Relaxed structures from a DFT study of a Si vacancy near the interface of SiO2 on 4H-SiC(11-20)

They can include metastable forms and reference structures, such as a clean host or a free molecule. Learned potentials proposed many of the starting structures, and made any amorphous part.

A periodic cell (C80H4O57Si105, charge -2), relaxed in HSE06:
246
Lattice="10.6618 0 0 0 10.0772 0 0.455 0.5969 26.1351" pbc="T T T"
C 2.81 2.008 0.618
C 8.132 2.066 0.587
C 6.512 9.487 0.597
Si 2.691 0.062 0.651
Si 8.249 0.092 0.749
C 4.611 7.057 0.699
Si 6.446 7.601 0.713
Si 1.019 2.553 0.809
Si 6.371 2.712 0.818
C 0.963 4.434 0.819
Si 4.61 5.169 0.765
O 10.351 6.885 0.778
Si 1.126 7.659 0.802
C 0.988 9.445 0.763
C 6.38 4.596 0.875
Si 9.995 5.297 0.856
Si 5.469 0.119 2.156
Si 3.697 2.629 2.196
Si 9.024 2.681 2.175
C 3.685 9.589 2.196
Si 0.101 10.09 2.228
C 0.096 1.95 2.279
C 5.465 2.013 2.272
C 3.698 4.521 2.265
C 9.049 4.582 2.294
Si 1.924 5.146 2.294
C 1.969 7.02 2.32
C 7.407 7.151 2.297
Si 3.717 7.69 2.263
C 8.992 9.437 2.327
Si 7.308 5.254 2.353
C 8.648 7.973 2.904
Si 2.79 0.131 3.744
C 8.126 2.045 3.743
C 9.803 7.161 3.697
C 6.323 9.616 3.748
Si 8.121 0.098 3.776
C 2.783 2.033 3.751
Si 0.992 2.642 3.787
Si 6.359 2.66 3.79
C 1.002 4.544 3.82
C 6.36 4.558 3.831
Si 4.588 5.192 3.792
Si 9.891 5.245 3.795
C 4.614 7.084 3.791
Si 0.972 7.699 3.758
Si 6.437 7.745 3.78
C 1.02 9.578 3.805
Si 8.96 7.76 5.234
Si 0.12 0.146 5.316
Si 5.445 0.152 5.282
C 0.119 2.042 5.336
C 5.449 2.047 5.328
Si 3.673 2.667 5.289
Si 9.006 2.677 5.283
C 3.678 4.556 5.326
C 9.013 4.573 5.335
Si 1.898 5.186 5.327
Si 7.235 5.197 5.349
C 1.872 7.076 5.319
Si 3.67 7.701 5.287
C 3.672 9.594 5.306
C 9.008 9.632 5.347
C 7.221 7.076 5.351
Si 8.115 0.166 6.845
C 2.782 2.047 6.841
C 8.111 2.061 6.848
Si 4.565 5.193 6.849
Si 9.897 5.215 6.849
C 4.556 7.087 6.845
C 9.885 7.103 6.842
Si 0.993 7.711 6.843
Si 6.336 7.713 6.842
C 6.335 9.605 6.843
Si 2.782 10.227 6.831
Si 1.004 2.675 6.855
Si 6.335 2.674 6.854
C 1.01 4.562 6.876
C 6.337 4.558 6.882
C 1.009 9.601 6.867
C 5.443 2.05 8.402
C 10.774 2.055 8.41
Si 3.667 2.673 8.368
Si 9 2.684 8.376
C 3.677 4.562 8.396
C 9.01 4.572 8.394
Si 1.902 5.199 8.391
Si 7.234 5.2 8.39
C 1.902 7.093 8.393
C 7.233 7.094 8.389
Si 3.675 7.713 8.365
Si 9.012 7.719 8.364
C 3.671 9.602 8.383
C 8.999 9.61 8.393
Si 5.446 10.233 8.371
Si 10.776 10.236 8.384
C 2.773 2.049 9.906
C 8.107 2.058 9.926
Si 1 2.682 9.94
Si 6.331 2.679 9.929
C 1.018 4.569 9.944
C 6.349 4.568 9.938
Si 4.574 5.196 9.917
Si 9.905 5.205 9.909
C 4.579 7.089 9.901
C 9.909 7.098 9.918
Si 1.018 7.721 9.916
Si 6.355 7.72 9.907
C 1.001 9.613 9.935
C 6.334 9.61 9.922
Si 2.778 10.233 9.908
Si 8.111 10.239 9.911
Si 3.656 2.673 11.425
Si 8.991 2.686 11.45
C 7.272 7.099 11.443
Si 3.695 7.706 11.419
Si 9.043 7.73 11.445
Si 5.432 10.245 11.445
C 5.431 2.06 11.481
C 10.761 2.075 11.511
C 3.687 4.556 11.461
C 9.026 4.574 11.451
Si 1.921 5.204 11.466
Si 7.249 5.202 11.454
C 1.921 7.098 11.456
C 3.668 9.597 11.454
C 8.997 9.617 11.454
Si 10.773 10.252 11.464
C 2.724 2.031 12.912
C 4.644 7.032 12.898
Si 6.378 7.736 12.945
C 8.072 2.043 12.987
Si 6.319 2.683 13.026
C 1.076 4.619 13.046
C 6.371 4.567 13.014
Si 4.591 5.155 12.995
Si 9.945 5.229 12.954
C 9.95 7.111 12.995
Si 1.07 7.741 13.001
C 0.992 9.617 13.005
C 6.297 9.627 12.983
Si 2.759 10.227 12.979
Si 8.076 10.223 12.976
Si 1.006 2.72 13.052
Si 3.561 2.595 14.426
Si 8.967 2.732 14.422
Si 3.86 7.682 14.393
C 9.032 4.611 14.463
Si 7.282 5.303 14.48
C 2.075 7.209 14.531
C 7.258 7.163 14.497
Si 9.018 7.7 14.511
C 3.71 9.524 14.478
C 8.981 9.556 14.459
Si 10.689 10.216 14.496
C 5.348 2.042 14.557
C 10.71 2.038 14.582
C 3.721 4.497 14.587
Si 1.988 5.327 14.587
Si 5.439 10.221 14.564
H 8.491 9.93 15.364
H 2.874 2.089 15.631
O 4.765 7.278 15.734
O 6.437 5.006 15.845
O 0.956 5.062 15.816
O 9.697 6.922 15.837
O 0.556 9.469 15.849
O 3.052 9.487 15.786
O 6.196 9.476 15.823
O 8.441 2.348 15.945
O 5.473 2.691 15.854
Si 10.011 5.316 15.893
O 0.32 2.438 15.97
Si 4.995 4.279 15.977
Si 6.302 7.832 15.972
Si 1.782 8.417 15.952
Si 9.669 2.814 16.921
O 9.595 4.432 17.197
O 4.401 4.611 17.424
O 6.964 7.522 17.428
O 1.673 7.648 17.357
O 9.653 2.078 18.317
Si 7.211 8.143 18.926
Si 4.596 4.354 19
Si 1.742 7.884 18.953
O 8.631 8.931 18.973
O 3.308 8.176 19.21
O 5.893 9.051 19.166
O 0.63 8.995 19.33
O 4.007 2.922 19.352
O 6.153 4.376 19.395
O 3.856 0.463 19.629
O 3.8 5.465 19.825
Si 9.338 2.17 19.899
O 1.442 6.574 19.857
Si 4.449 9.09 19.879
Si 9.847 9.267 20.023
O 7.295 7.099 20.143
O 7.798 2.522 20.169
Si 3.359 1.808 20.29
O 1.764 2.01 20.254
O 9.706 0.728 20.462
O 10.235 3.285 20.634
Si 6.905 3.752 20.693
Si 2.533 5.789 20.772
Si 1.038 3.053 21.261
O 1.831 4.454 21.303
O 7.786 4.91 21.363
O 9.76 8.463 21.394
O 4.608 8.702 21.43
Si 7.279 6.417 21.62
O 3.767 1.827 21.841
O 5.839 3.284 21.784
O 3.103 6.641 22.022
O 5.749 6.451 22.155
Si 4.478 7.419 22.414
Si 5.053 2.234 22.719
O 1.028 2.423 22.735
O 8.235 7.043 22.748
Si 9.112 8.408 22.894
O 5.964 0.954 22.999
O 8.046 9.606 23.134
Si 7.255 0.673 23.947
O 4.48 7.909 23.934
O 8.112 2.05 23.956
O 10.264 8.451 23.997
O 4.578 2.901 24.086
O 10.07 3.778 24.112
Si 0.886 3.135 24.179
O 2.269 3.993 24.36
O 7.662 4.556 24.52
Si 10.862 9.93 24.704
Si 8.691 3.282 24.836
Si 3.654 3.623 25.189
Si 4.012 8.336 25.422
O 6.56 10.431 25.387
O 7.461 7.391 25.48
O 3.893 9.964 25.525
O 9.431 10.242 25.541
O 0.788 2.426 25.628
O 4.347 5.044 25.595
Si 7.827 5.796 25.581
O 2.508 7.744 25.66
H 6.058 2.904 25.772
O 9.434 5.709 25.757
H 1.924 5.432 26.073

A periodic cell (C80H4O57Si105, charge -2), relaxed in HSE06:
246
Lattice="10.6618 0 0 0 10.0772 0 0.455 0.5969 26.1351" pbc="T T T"
Si 2.682 0.056 0.645
C 2.801 2.002 0.612
C 8.123 2.06 0.581
C 6.503 9.481 0.591
Si 8.239 0.087 0.744
C 4.602 7.051 0.694
Si 6.438 7.595 0.707
Si 1.011 2.547 0.803
Si 6.362 2.706 0.813
C 0.955 4.428 0.813
Si 4.601 5.164 0.76
O 10.343 6.879 0.772
Si 1.118 7.653 0.796
C 0.98 9.439 0.757
C 6.371 4.59 0.87
Si 9.986 5.291 0.851
Si 5.46 0.113 2.151
Si 3.688 2.623 2.191
Si 9.015 2.675 2.17
C 3.676 9.583 2.191
Si 0.092 10.084 2.222
C 0.087 1.944 2.273
C 5.456 2.006 2.267
C 3.689 4.515 2.26
C 9.04 4.576 2.288
Si 1.915 5.14 2.289
Si 7.299 5.248 2.348
C 1.96 7.014 2.314
C 7.398 7.145 2.292
Si 3.708 7.684 2.258
C 8.983 9.431 2.321
C 8.639 7.967 2.898
Si 2.781 0.125 3.739
C 2.775 2.027 3.746
C 8.117 2.039 3.737
C 9.794 7.155 3.692
C 6.315 9.61 3.742
Si 8.112 0.092 3.771
Si 0.984 2.636 3.782
Si 6.351 2.654 3.785
C 0.993 4.538 3.815
C 6.351 4.552 3.826
Si 4.579 5.186 3.787
Si 9.883 5.239 3.79
C 4.606 7.078 3.785
Si 0.963 7.693 3.753
Si 6.428 7.739 3.775
C 1.012 9.572 3.799
Si 8.952 7.754 5.229
Si 0.112 0.14 5.311
Si 5.436 0.146 5.277
C 0.11 2.036 5.331
C 5.44 2.041 5.323
Si 3.664 2.661 5.284
Si 8.997 2.671 5.278
C 3.669 4.55 5.321
C 9.005 4.567 5.33
Si 1.889 5.179 5.322
Si 7.226 5.191 5.344
C 1.863 7.069 5.313
C 7.213 7.07 5.345
Si 3.661 7.695 5.281
C 3.663 9.588 5.3
C 8.999 9.626 5.341
Si 8.107 0.16 6.84
C 2.773 2.041 6.836
C 8.102 2.055 6.843
Si 0.996 2.669 6.85
Si 6.326 2.668 6.849
Si 4.557 5.187 6.844
Si 9.888 5.209 6.844
C 4.547 7.08 6.84
C 9.877 7.096 6.836
Si 0.985 7.705 6.838
Si 6.327 7.707 6.837
C 6.327 9.599 6.838
Si 2.773 10.22 6.826
C 1.001 4.556 6.87
C 6.329 4.552 6.877
C 1.001 9.595 6.861
C 5.435 2.044 8.397
C 10.766 2.049 8.405
Si 3.659 2.667 8.363
Si 8.991 2.678 8.37
C 3.668 4.556 8.391
C 9.001 4.566 8.389
Si 1.894 5.192 8.386
Si 7.226 5.194 8.385
C 1.893 7.087 8.387
C 7.225 7.088 8.384
Si 3.667 7.707 8.36
Si 9.003 7.713 8.358
C 3.663 9.596 8.378
C 8.991 9.604 8.388
Si 5.438 10.227 8.366
Si 10.768 10.23 8.379
C 2.765 2.043 9.902
C 8.098 2.052 9.921
Si 0.992 2.676 9.935
Si 6.323 2.673 9.924
C 1.01 4.564 9.938
C 6.34 4.562 9.933
Si 4.565 5.19 9.912
Si 9.897 5.198 9.904
C 4.571 7.083 9.896
C 9.901 7.092 9.913
Si 1.01 7.715 9.911
Si 6.346 7.713 9.902
C 0.993 9.607 9.93
C 6.326 9.603 9.917
Si 2.77 10.227 9.903
Si 8.103 10.233 9.906
Si 3.648 2.667 11.421
Si 8.983 2.68 11.445
C 9.018 4.568 11.447
Si 7.24 5.196 11.449
C 7.264 7.093 11.438
Si 3.687 7.7 11.414
Si 9.034 7.724 11.44
C 3.66 9.591 11.449
C 8.989 9.611 11.449
Si 5.424 10.239 11.44
C 5.423 2.054 11.476
C 10.752 2.069 11.506
C 3.679 4.55 11.456
Si 1.913 5.198 11.46
C 1.913 7.092 11.451
Si 10.764 10.245 11.459
C 2.716 2.025 12.907
Si 9.937 5.223 12.948
C 4.636 7.026 12.893
Si 6.37 7.73 12.94
C 8.064 2.037 12.982
Si 0.998 2.714 13.047
Si 6.31 2.677 13.021
C 1.067 4.613 13.041
C 6.363 4.561 13.009
Si 4.583 5.149 12.99
C 9.942 7.104 12.99
Si 1.062 7.735 12.996
C 0.984 9.61 12.999
C 6.288 9.62 12.978
Si 2.751 10.221 12.974
Si 8.068 10.216 12.971
Si 3.553 2.589 14.421
Si 8.959 2.725 14.417
Si 3.852 7.676 14.388
C 9.024 4.605 14.458
Si 7.274 5.297 14.474
C 2.067 7.203 14.526
C 7.25 7.157 14.491
Si 9.01 7.694 14.505
C 3.702 9.518 14.474
C 8.973 9.55 14.454
Si 10.681 10.21 14.491
C 5.34 2.035 14.553
C 10.702 2.031 14.576
C 3.713 4.492 14.581
Si 1.98 5.321 14.582
Si 5.431 10.215 14.559
H 8.483 9.923 15.359
H 2.866 2.083 15.626
O 4.757 7.272 15.729
O 5.464 2.685 15.849
O 6.429 5 15.839
O 0.948 5.056 15.811
O 9.688 6.916 15.832
O 0.548 9.462 15.844
O 3.044 9.481 15.781
O 6.188 9.469 15.818
O 8.434 2.341 15.94
Si 10.003 5.309 15.888
Si 1.774 8.41 15.947
O 0.312 2.432 15.965
Si 4.987 4.274 15.972
Si 6.294 7.826 15.967
Si 9.662 2.808 16.916
O 9.587 4.426 17.192
O 4.393 4.609 17.418
O 6.956 7.515 17.422
O 1.664 7.642 17.352
O 9.647 2.071 18.312
Si 1.73 7.882 18.948
Si 7.203 8.136 18.92
Si 4.585 4.354 18.994
O 8.62 8.929 18.966
O 3.294 8.181 19.206
O 5.883 9.039 19.161
O 3.988 2.926 19.347
O 0.617 8.993 19.323
O 6.141 4.373 19.391
O 3.862 0.466 19.624
O 3.79 5.47 19.816
Si 9.329 2.166 19.892
O 1.431 6.574 19.855
Si 4.44 9.087 19.875
Si 9.835 9.264 20.018
O 7.293 7.092 20.137
O 7.789 2.52 20.158
Si 3.351 1.806 20.286
O 1.755 1.999 20.251
O 9.692 0.723 20.459
O 10.227 3.28 20.627
Si 6.896 3.748 20.687
Si 2.524 5.786 20.766
Si 1.03 3.047 21.254
O 1.824 4.448 21.292
O 7.778 4.904 21.358
O 9.751 8.458 21.388
O 4.596 8.698 21.427
Si 7.273 6.412 21.614
O 3.757 1.826 21.837
O 5.833 3.278 21.78
O 3.095 6.634 22.018
O 5.741 6.448 22.146
Si 4.469 7.414 22.408
Si 5.045 2.229 22.715
O 1.018 2.42 22.729
O 8.227 7.038 22.743
Si 9.104 8.403 22.889
O 5.954 0.948 22.994
O 8.037 9.6 23.129
Si 7.245 0.667 23.942
O 4.473 7.902 23.929
O 8.101 2.045 23.951
O 10.256 8.447 23.991
O 4.571 2.896 24.082
O 10.061 3.773 24.108
Si 0.877 3.13 24.174
O 2.261 3.987 24.355
O 7.652 4.551 24.515
Si 10.854 9.926 24.7
Si 8.681 3.276 24.831
Si 3.646 3.618 25.184
Si 4.004 8.329 25.417
O 6.551 10.425 25.381
O 7.452 7.385 25.474
O 3.884 9.957 25.52
O 9.422 10.237 25.536
O 0.78 2.42 25.622
O 4.338 5.039 25.59
Si 7.819 5.79 25.576
O 2.499 7.738 25.655
H 6.049 2.898 25.768
O 9.426 5.703 25.751
H 1.916 5.427 26.068

A periodic cell (C160H8O114Si211, charge +2), relaxed in HSE06:
493
Lattice="10.6618 10.0772 0 -10.6618 10.0772 0 0.455 0.5969 26.1351" pbc="T T T"
C -2.557 12.197 0.537
O -0.324 17.156 0.517
C -9.772 9.361 0.635
C -4.258 9.514 0.591
C 6.432 9.521 0.629
Si -7.986 10.176 0.559
Si 2.799 10.222 0.642
C -7.889 12.1 0.582
C 2.83 12.143 0.596
C 8.106 12.143 0.59
Si 0.976 2.57 0.74
Si 4.582 5.188 0.749
C -6.115 7.062 0.653
C 4.596 7.079 0.711
C -0.604 7.201 0.744
Si -4.315 7.608 0.661
Si 6.389 7.652 0.713
Si -2.551 10.279 0.719
Si 4.574 15.243 0.727
C 0.91 4.478 0.786
C -4.329 4.571 0.837
Si -0.747 5.331 0.802
C 1.08 9.5 0.757
Si 8.115 10.23 0.833
Si 1.03 12.683 0.764
Si -4.319 12.836 0.786
Si 6.327 12.777 0.794
C 0.956 14.603 0.765
Si -0.696 15.395 0.763
Si 1.277 17.672 0.835
Si 1.184 7.655 0.896
C -4.29 14.731 0.855
C -7.057 9.597 2.144
Si -5.249 10.218 2.123
Si -1.639 12.793 2.129
C 0.076 1.937 2.232
Si -1.653 2.699 2.158
C 3.678 4.528 2.243
C -3.394 7.092 2.219
Si -6.947 7.703 2.239
Si -1.615 7.758 2.234
C -1.656 9.649 2.228
C 3.667 9.607 2.215
Si -10.586 10.102 2.233
Si 0.119 10.234 2.224
Si 5.432 10.222 2.187
C -5.217 12.112 2.24
Si -6.991 12.715 2.174
Si 3.686 12.732 2.197
C 3.677 14.618 2.246
C -1.613 14.718 2.231
C -1.64 4.59 2.283
Si 1.9 5.13 2.287
Si -3.416 5.206 2.321
C 7.469 7.204 2.311
Si 3.711 7.703 2.268
C 0.115 12.128 2.255
C 5.448 12.1 2.277
Si 1.912 15.211 2.298
Si -3.368 15.336 2.349
C 1.982 7.006 2.38
C 8.959 9.37 2.354
C 1.95 17.085 2.357
C -1.899 17.969 2.669
C -0.926 17.29 3.616
C -4.336 9.613 3.696
Si -7.879 10.229 3.731
Si -2.554 10.267 3.747
C -7.886 12.115 3.728
C 2.772 12.14 3.745
C 8.123 12.126 3.725
C -2.538 12.171 3.704
Si 0.989 2.632 3.776
C 1.001 4.522 3.807
C -4.322 4.557 3.819
Si -0.76 5.195 3.813
Si 4.569 5.18 3.784
C -6.07 7.09 3.76
C -0.754 7.099 3.782
C 4.614 7.083 3.778
Si -4.295 7.726 3.756
Si 1.026 7.704 3.825
Si 6.349 7.751 3.844
C -9.653 9.592 3.763
C 1.015 9.599 3.763
C 6.326 9.613 3.76
Si 2.782 10.241 3.762
Si 8.083 10.246 3.844
Si 6.334 12.745 3.797
Si -4.324 12.754 3.772
Si 0.987 12.758 3.796
C -4.307 14.659 3.812
C 0.978 14.665 3.811
Si -0.802 15.315 3.782
Si 4.568 15.265 3.787
Si 0.97 17.814 3.787
Si 0.117 0.162 5.322
C 0.113 2.042 5.318
Si -1.656 2.68 5.305
C -1.657 4.565 5.33
C 3.679 4.562 5.312
Si -3.432 5.201 5.341
Si 1.9 5.181 5.333
C -3.425 7.098 5.298
C 1.913 7.081 5.343
C 7.227 7.1 5.342
Si -6.995 7.719 5.289
Si -1.652 7.726 5.312
Si 3.684 7.715 5.323
C -6.994 9.605 5.271
C -1.669 9.621 5.286
C 3.667 9.605 5.301
C 8.993 9.622 5.34
Si -5.215 10.238 5.269
Si 0.115 10.238 5.306
Si 5.43 10.248 5.319
C -5.211 12.133 5.3
C 0.11 12.134 5.319
C 5.444 12.135 5.325
Si -6.993 12.749 5.285
Si -1.66 12.769 5.284
Si 3.664 12.759 5.301
C -1.66 14.671 5.311
C 3.665 14.65 5.312
Si 1.89 15.278 5.338
C 1.86 17.171 5.306
Si -3.441 15.277 5.355
Si -1.698 17.833 5.358
C -6.106 7.097 6.819
C -0.761 7.099 6.843
C 4.568 7.093 6.849
Si -4.322 7.724 6.832
C -9.654 9.61 6.844
C -4.328 9.613 6.813
C 1.002 9.609 6.844
C 6.333 9.613 6.845
Si -7.875 10.24 6.829
Si -2.55 10.246 6.832
Si 2.777 10.239 6.847
C -7.878 12.132 6.823
C -2.549 12.144 6.822
C 2.779 12.134 6.833
C 8.109 12.142 6.842
C -0.759 17.176 6.827
Si 1.008 2.679 6.861
C -4.325 4.575 6.864
C 1.012 4.565 6.865
Si -0.763 5.202 6.862
Si 4.562 5.197 6.86
Si 1.016 7.718 6.869
Si 6.331 7.727 6.879
Si 8.104 10.256 6.878
Si -4.328 12.756 6.851
Si 1.002 12.756 6.864
Si 6.331 12.765 6.866
C -4.324 14.646 6.868
C 1.007 14.647 6.862
Si -0.763 15.278 6.856
Si 4.561 15.28 6.854
Si 1.015 17.803 6.861
C 0.115 2.062 8.398
Si -1.66 2.691 8.39
C -1.652 4.577 8.388
C 3.678 4.569 8.388
Si -3.428 5.208 8.396
Si 1.904 5.202 8.405
C -3.428 7.102 8.365
C 1.906 7.098 8.396
C 7.239 7.099 8.387
Si -6.98 7.722 8.367
Si -1.651 7.726 8.382
Si 3.678 7.72 8.388
C -6.99 9.609 8.362
C -1.663 9.616 8.367
C 3.669 9.609 8.379
C 9.003 9.614 8.387
Si -5.213 10.242 8.368
Si 0.114 10.243 8.39
Si 5.441 10.246 8.394
Si 10.78 10.248 8.394
C -5.215 12.135 8.383
C 0.113 12.138 8.399
C 5.444 12.138 8.395
Si -6.992 12.757 8.372
Si -1.661 12.762 8.379
Si 3.666 12.759 8.379
C 3.676 14.648 8.383
C -1.653 14.653 8.378
Si -3.429 15.28 8.401
Si 1.903 15.279 8.401
C 1.905 17.175 8.38
Si -1.654 17.805 8.389
Si 1.004 2.688 9.949
C -4.312 4.574 9.928
C 1.02 4.575 9.939
Si -0.754 5.209 9.921
Si 4.575 5.201 9.929
C -6.081 7.095 9.884
C -0.75 7.103 9.91
C 4.582 7.095 9.902
Si -4.306 7.726 9.906
Si 1.021 7.727 9.934
Si 6.354 7.726 9.927
C -9.657 9.618 9.922
C -4.326 9.615 9.902
C 1.001 9.618 9.926
C 6.335 9.615 9.921
Si -7.88 10.241 9.91
Si -2.55 10.245 9.911
Si 2.778 10.239 9.924
Si 8.111 10.247 9.927
C -7.884 12.133 9.895
C -2.553 12.14 9.912
C 2.775 12.132 9.901
C 8.109 12.14 9.92
Si -4.328 12.761 9.932
Si 1.002 12.762 9.95
Si 6.333 12.764 9.941
C -4.312 14.65 9.93
C 1.019 14.65 9.933
Si -0.754 15.282 9.915
Si 4.575 15.279 9.923
C -0.747 17.177 9.904
Si 1.024 17.805 9.924
C -1.635 4.579 11.448
C -3.388 7.104 11.429
C 7.274 7.103 11.443
Si -6.964 7.712 11.418
Si 3.697 7.711 11.439
C -6.991 9.602 11.44
C -1.663 9.621 11.442
C 9 9.62 11.448
Si -5.228 10.251 11.444
Si -7.001 12.756 11.43
Si 3.659 12.755 11.434
C -1.635 14.655 11.442
C 1.923 17.179 11.444
C 0.103 2.08 11.503
Si -1.667 2.692 11.46
C 3.69 4.561 11.46
Si -3.412 5.207 11.46
Si 1.924 5.209 11.478
C 1.923 7.103 11.459
Si -1.618 7.735 11.453
C 3.67 9.601 11.455
Si 0.112 10.256 11.473
Si 5.433 10.251 11.461
Si 10.775 10.258 11.469
C -5.226 12.143 11.469
C 5.435 12.142 11.477
C 0.103 12.156 11.505
Si -1.667 12.766 11.454
C 3.688 14.637 11.452
Si -3.412 15.283 11.463
Si 1.923 15.285 11.471
Si -1.618 17.811 11.453
C -6.017 7.035 12.883
C 4.648 7.036 12.907
Si -4.284 7.741 12.941
C -7.934 12.113 12.905
C 2.728 12.11 12.91
C -4.289 4.571 13.009
C 1.078 4.623 13.046
Si -0.715 5.233 12.964
Si 4.594 5.159 13.008
C -0.71 7.115 12.993
Si 1.074 7.744 13.017
Si 6.381 7.741 12.961
C -4.364 9.63 12.97
C 0.995 9.62 13.005
C 6.299 9.631 12.988
Si -7.902 10.233 12.978
Si -2.585 10.227 12.976
Si 2.762 10.231 12.994
Si 8.078 10.227 12.983
C -2.585 12.124 12.98
C 8.077 12.124 12.984
Si -4.338 12.764 13.027
Si 6.323 12.765 13.034
C -4.287 14.648 13.012
C 1.077 14.698 13.038
Si 4.593 15.236 12.998
Si -0.713 15.308 12.957
C -0.709 17.19 12.985
Si 1.071 17.821 13
C 0.994 19.697 12.996
Si 1.011 2.725 13.056
Si 1.01 12.799 13.06
Si -1.69 2.734 14.429
Si -6.805 7.685 14.383
Si 3.871 7.685 14.417
Si -7.097 12.673 14.429
Si 3.565 12.675 14.431
Si -1.69 12.81 14.426
C -1.63 4.614 14.465
Si -3.38 5.306 14.485
C -3.405 7.166 14.486
C 2.082 7.211 14.542
C 7.267 7.166 14.504
Si -1.646 7.704 14.516
C -6.952 9.526 14.47
C 3.716 9.528 14.492
C -1.68 9.559 14.455
C 8.987 9.558 14.456
Si 0.029 10.217 14.507
Si 10.694 10.221 14.499
C -1.624 14.69 14.46
Si -3.372 15.383 14.487
C 2.074 17.287 14.518
Si -1.636 17.78 14.513
C 0.055 2.041 14.579
C 3.724 4.498 14.593
Si 1.992 5.331 14.6
Si -5.224 10.225 14.559
Si 5.446 10.226 14.583
C -5.31 12.121 14.55
C 0.053 12.115 14.586
C 5.353 12.123 14.562
C 3.722 14.578 14.579
Si 1.992 15.406 14.587
H -2.176 9.936 15.357
H 8.497 9.932 15.361
H -7.789 12.156 15.625
H 2.87 12.166 15.629
O -5.904 7.274 15.717
O -4.232 5.016 15.845
O 0.955 5.066 15.82
O -0.968 6.926 15.837
O 4.785 7.283 15.752
O -7.607 9.483 15.776
O -4.467 9.476 15.81
O 3.057 9.488 15.796
O 6.213 9.479 15.834
O -5.18 12.765 15.845
O -4.218 15.085 15.848
O 0.962 15.134 15.812
O -0.95 17.002 15.829
O 0.559 19.545 15.847
Si -0.651 5.319 15.902
O 0.556 9.462 15.855
O -2.22 12.426 15.945
O 8.451 12.419 15.948
O 5.472 12.776 15.854
Si -0.642 15.394 15.896
Si 1.783 18.491 15.945
O 0.33 2.444 15.962
Si -4.371 7.834 15.957
Si 6.324 7.838 15.996
Si 1.787 8.417 15.971
O 0.321 12.516 15.973
Si -5.656 14.351 15.983
Si 4.99 14.364 15.979
Si -0.98 2.815 16.919
Si -0.992 12.895 16.922
O -1.067 4.43 17.202
O -1.065 14.512 17.198
O 1.667 17.703 17.339
O 4.427 4.591 17.442
O -3.727 7.525 17.416
O 1.694 7.652 17.382
O 4.376 14.684 17.423
O 7.017 7.54 17.452
O -0.977 2.075 18.317
O -1.011 12.162 18.326
Si -3.483 8.156 18.9
Si 1.781 17.882 18.934
Si 1.768 7.864 18.979
Si 7.275 8.14 18.958
O -2.032 8.885 18.968
Si -6.033 14.371 19.004
Si 4.57 14.371 18.984
O 8.706 8.914 19.05
O -7.3 8.045 19.174
O 5.944 9.027 19.206
O -4.776 9.106 19.154
O 3.349 8.102 19.251
O -6.433 12.853 19.306
O 3.935 12.952 19.319
O 0.652 8.983 19.358
O 6.135 14.345 19.357
O 0.715 19.02 19.378
O -4.499 14.56 19.463
O 3.861 10.487 19.617
O -6.982 10.433 19.663
Si -6.234 9.044 19.842
O 1.448 16.562 19.825
Si -1.29 2.156 19.892
O 3.699 5.271 19.856
O 1.449 6.578 19.917
Si 4.483 9.052 19.881
Si -1.349 12.235 19.897
O 3.815 15.457 19.885
Si -0.815 9.252 19.993
O -3.459 7.096 20.114
Si -0.715 19.347 20.053
O 1.825 2.169 20.201
O 7.385 7.129 20.217
Si -7.273 11.871 20.24
O 7.822 12.529 20.181
O -2.879 12.631 20.178
Si 3.339 11.824 20.268
O 1.739 11.99 20.305
O -1.01 10.778 20.455
O 9.808 10.812 20.472
Si 6.912 13.766 20.648
O -0.435 3.283 20.666
O -0.441 13.309 20.687
Si -3.732 13.88 20.718
Si 2.516 5.757 20.823
Si 2.513 15.784 20.772
Si 1.037 3.08 21.271
O -2.895 4.88 21.302
Si 1.024 13.052 21.286
O -0.907 8.454 21.389
O -6.049 8.644 21.398
O 4.65 8.699 21.45
O 1.82 14.453 21.354
O -2.818 14.997 21.431
O 1.738 4.513 21.481
Si -3.459 6.364 21.55
O -0.736 18.63 21.506
Si -3.275 16.518 21.678
O -6.884 11.92 21.804
O 3.775 11.854 21.824
O 5.872 13.314 21.781
O -4.79 13.416 21.834
O 3.201 6.591 22.034
O 3.045 16.678 22.024
O -4.972 6.352 22.137
O 5.88 6.52 22.278
Si -6.218 7.355 22.348
Si 4.54 7.416 22.419
O 1.02 2.354 22.739
O -2.533 7.021 22.7
Si -5.612 12.337 22.68
Si 5.059 12.275 22.679
Si -1.653 8.367 22.804
O 0.989 12.416 22.788
O -2.26 17.126 22.813
Si -1.435 18.52 22.942
O -4.717 11.044 22.982
O 5.985 10.999 23.003
O -2.647 9.588 23.151
O 8.132 9.571 23.291
O -6.19 7.879 23.881
Si -3.445 10.75 23.924
O 4.471 7.916 23.953
O -0.526 8.272 23.973
Si 7.25 10.74 23.956
O -2.554 12.113 23.963
O 8.172 12.065 23.999
Si 0.878 3.147 24.131
O -0.598 3.791 24.1
O 4.575 12.945 24.061
O -6.113 12.966 24.073
O -0.595 13.895 24.136
O -0.231 18.605 24.105
Si 0.872 13.216 24.172
O 2.234 4.027 24.364
O 2.25 14.079 24.36
O -3.061 4.506 24.487
O -3.019 14.669 24.498
Si -1.976 3.286 24.802
Si -1.999 13.383 24.779
Si 3.637 3.647 25.141
Si 3.665 13.713 25.127
Si -6.642 8.328 25.336
Si 4.006 8.355 25.414
Si -0.355 8.962 25.411
O -6.843 9.954 25.45
O -4.183 10.471 25.376
O 6.538 10.47 25.414
Si -2.901 5.763 25.528
O -3.228 7.38 25.475
O 7.473 7.463 25.518
O 0.98 9.925 25.547
O 3.908 9.988 25.522
O -1.503 10.102 25.546
O 4.328 15.145 25.546
Si -2.872 15.92 25.535
O 0.789 2.367 25.564
O 4.335 5.058 25.583
O 0.781 12.506 25.633
O 2.511 17.795 25.628
Si -0.017 19.278 25.559
O -1.297 5.625 25.712
O 2.526 7.732 25.74
O 9.363 10.116 25.73
H -4.626 13.053 25.732
O -1.248 15.911 25.674
H 6.024 12.926 25.762
H 1.888 5.463 26.044
H 1.953 15.571 26.029
